Relaxed structures: R-3c RhF3(01-12) on R-3c GaF3(01-12)

1 cell of RhF3(01-12) on 1 of GaF3(01-12), with [2-1-10] along [2-1-10]; the film is strained by −0.2% and −1.9% in the plane and +0.4% along its normal. The learned potential PET-MAD placed the film on the substrate, for up to three pairs of terminations. DFT then relaxed up to 6 Å on each side of the interface, with the rest of the substrate held and the rest of the film rigid, and the same atoms of each slab alone.

The interface (78 F, 12 Ga and 14 Rh atoms), relaxed in r2SCAN+rVV10:
104
Lattice="4.8291 0 0 0 5.2051 0 0 0 60.48" pbc="T T F"
F 1.796 4.509 7.159
F 4.035 0.238 8.434
F 3.488 2.786 8.376
Ga 2.459 4.38 8.767
Ga 4.826 1.753 9.106
F 1.561 0.807 9.372
F 0.973 3.287 9.383
F 3.027 4.224 10.632
F 4.108 1.61 10.791
F 1.517 2.462 11.997
F 0.891 5.069 11.992
Ga 2.425 4.059 12.437
Ga 0.007 1.45 12.514
F 3.293 0.453 12.954
F 3.95 3.056 12.954
F 0.657 1.268 14.239
F 1.757 3.871 14.239
F 3.293 2.083 15.524
F 3.95 4.686 15.524
Ga 0 1.087 16.005
Ga 2.415 3.69 16.005
F 1.536 0.091 16.486
F 0.879 2.693 16.486
F 4.172 0.906 17.771
F 3.072 3.508 17.771
F 1.536 1.721 19.056
F 0.879 4.324 19.056
Ga 0 0.725 19.537
Ga 2.415 3.327 19.537
F 3.95 2.331 20.017
F 3.293 4.934 20.017
F 0.657 0.543 21.303
F 1.757 3.146 21.303
F 3.293 1.359 22.588
F 3.95 3.961 22.588
Ga 0 0.361 23.061
Ga 2.415 2.964 23.061
F 0.886 1.961 23.535
F 1.529 4.563 23.535
F 4.182 0.19 24.828
F 3.064 2.793 24.827
F 1.524 1.028 26.11
F 0.896 3.631 26.111
Ga 0.004 0.019 26.59
Ga 2.416 2.622 26.591
F 3.926 1.603 27.076
F 3.323 4.206 27.076
F 1.689 2.477 28.335
F 0.734 5.077 28.333
F 3.191 0.495 29.529
F 4.064 3.098 29.529
Rh 2.424 2.199 30.154
Rh 0.002 4.802 30.154
F 0.782 1.297 30.773
F 1.644 3.9 30.773
F 3.239 1.956 31.938
F 4.018 4.558 31.938
F 1.639 0.047 33.098
F 0.788 2.65 33.096
Rh 2.419 1.742 33.726
Rh 0.008 4.345 33.727
F 4.051 0.834 34.359
F 3.205 3.436 34.353
F 1.589 1.526 35.51
F 0.838 4.13 35.51
F 4.052 2.219 36.663
F 3.209 4.824 36.657
Rh 2.421 1.306 37.298
Rh 0.006 3.908 37.298
F 0.79 0.392 37.928
F 1.636 2.995 37.935
F 3.252 1.086 39.086
F 4.003 3.688 39.086
F 0.794 1.78 40.233
F 1.638 4.38 40.239
Rh 2.421 0.864 40.873
Rh 0.007 3.467 40.873
F 3.205 2.553 41.504
F 4.051 5.156 41.511
F 1.589 0.644 42.661
F 0.838 3.248 42.661
F 4.052 1.336 43.814
F 3.209 3.941 43.809
Rh 2.421 0.423 44.449
Rh 0.006 3.025 44.449
F 1.636 2.112 45.086
F 0.79 4.715 45.08
F 3.252 0.204 46.237
F 4.003 2.805 46.237
F 0.794 0.897 47.384
F 1.638 3.498 47.39
Rh 0.003 2.586 48.028
Rh 2.417 5.189 48.022
F 3.2 1.675 48.651
F 4.046 4.28 48.653
F 0.85 2.369 49.811
F 1.619 4.973 49.806
F 4.127 0.454 50.984
F 3.277 3.049 50.987
Rh 0.098 2.152 51.618
Rh 2.509 4.744 51.617
F 1.706 1.216 52.303
F 0.913 3.815 52.284
F 3.292 4.481 53.303

The strained slab of R-3c RhF3(01-12) alone (42 F and 14 Rh atoms), relaxed in r2SCAN+rVV10:
56
Lattice="4.8291 0 0 0 5.2051 0 0 0 38.4" pbc="T T F"
F 1.524 2.454 6.792
F 3.147 0.516 7.799
F 3.929 3.131 7.805
Rh 2.334 2.19 8.47
Rh 4.744 4.783 8.486
F 0.722 1.264 9.123
F 1.56 3.882 9.106
F 3.242 1.964 10.278
F 3.989 4.57 10.267
F 1.654 0.049 11.427
F 0.799 2.655 11.426
Rh 0.02 4.351 12.049
Rh 2.433 1.747 12.053
F 4.06 0.838 12.686
F 3.214 3.44 12.68
F 1.598 1.53 13.837
F 0.847 4.134 13.837
F 4.061 2.223 14.99
F 3.218 4.828 14.984
Rh 2.43 1.31 15.624
Rh 0.015 3.912 15.625
F 0.799 0.396 16.256
F 1.645 2.999 16.262
F 3.261 1.09 17.413
F 4.012 3.692 17.413
F 0.803 1.784 18.56
F 1.647 4.384 18.566
Rh 2.43 0.868 19.2
Rh 0.016 3.471 19.2
F 3.214 2.557 19.831
F 4.06 5.16 19.837
F 1.598 0.648 20.988
F 0.847 3.252 20.988
F 4.061 1.34 22.142
F 3.218 3.945 22.136
Rh 2.43 0.427 22.776
Rh 0.015 3.029 22.776
F 1.645 2.116 23.413
F 0.799 4.719 23.407
F 3.261 0.208 24.564
F 4.012 2.809 24.564
F 0.803 0.902 25.711
F 1.647 3.502 25.717
Rh 2.426 5.193 26.349
Rh 0.012 2.59 26.355
F 3.209 1.679 26.978
F 4.055 4.284 26.98
F 0.859 2.373 28.137
F 1.628 4.977 28.133
F 4.136 0.458 29.311
F 3.286 3.054 29.314
Rh 0.107 2.156 29.945
Rh 2.518 4.748 29.944
F 1.715 1.22 30.63
F 0.922 3.819 30.611
F 3.301 4.485 31.63
